Relaxed structures: MgAlCH

A uniaxial stress strained MgAlCH along [110]. Positive strain is tensile. Indices refer to the conventional cell of the ordered crystal (P4/mmm). The atoms and the rest of the lattice relaxed, so that the only stress is the imposed one.

MgAlCH (P4/mmm), -1.5% uniaxial strain along [110], relaxed in PBEsol (VASP):
{"group": "Cmmm", "cell": {"a": 4.21, "b": 4.31, "c": 4.329}, "sites": [["Al", "2a", 0, 0, 0], ["C", "2b", 0, 0.5, 0], ["H", "2d", 0, 0, 0.5], ["Mg", "2c", 0, 0.5, 0.5]]}

MgAlCH (P4/mmm), -0.75% uniaxial strain along [110], relaxed in PBEsol (VASP):
{"group": "Cmmm", "cell": {"a": 4.242, "b": 4.291, "c": 4.327}, "sites": [["Al", "2a", 0, 0, 0], ["C", "2b", 0, 0.5, 0], ["H", "2d", 0, 0, 0.5], ["Mg", "2c", 0, 0.5, 0.5]]}

MgAlCH (P4/mmm), +0.75% uniaxial strain along [110], relaxed in PBEsol (VASP):
{"group": "Cmmm", "cell": {"a": 4.257, "b": 4.306, "c": 4.322}, "sites": [["Al", "2a", 0, 0, 0], ["C", "2b", 0, 0.5, 0], ["H", "2d", 0, 0, 0.5], ["Mg", "2c", 0, 0.5, 0.5]]}

MgAlCH (P4/mmm), +1.5% uniaxial strain along [110], relaxed in PBEsol (VASP):
{"group": "Cmmm", "cell": {"a": 4.24, "b": 4.338, "c": 4.32}, "sites": [["Al", "2a", 0, 0, 0], ["C", "2b", 0, 0.5, 0], ["H", "2d", 0, 0, 0.5], ["Mg", "2c", 0, 0.5, 0.5]]}

MgAlCH (P4/mmm), +1.5% uniaxial strain along [110], other dimensions held, relaxed in PBEsol (VASP):
{"group": "Cmmm", "cell": {"a": 4.274, "b": 4.338, "c": 4.325}, "sites": [["Al", "2a", 0, 0, 0], ["C", "2b", 0, 0.5, 0], ["H", "2d", 0, 0, 0.5], ["Mg", "2c", 0, 0.5, 0.5]]}
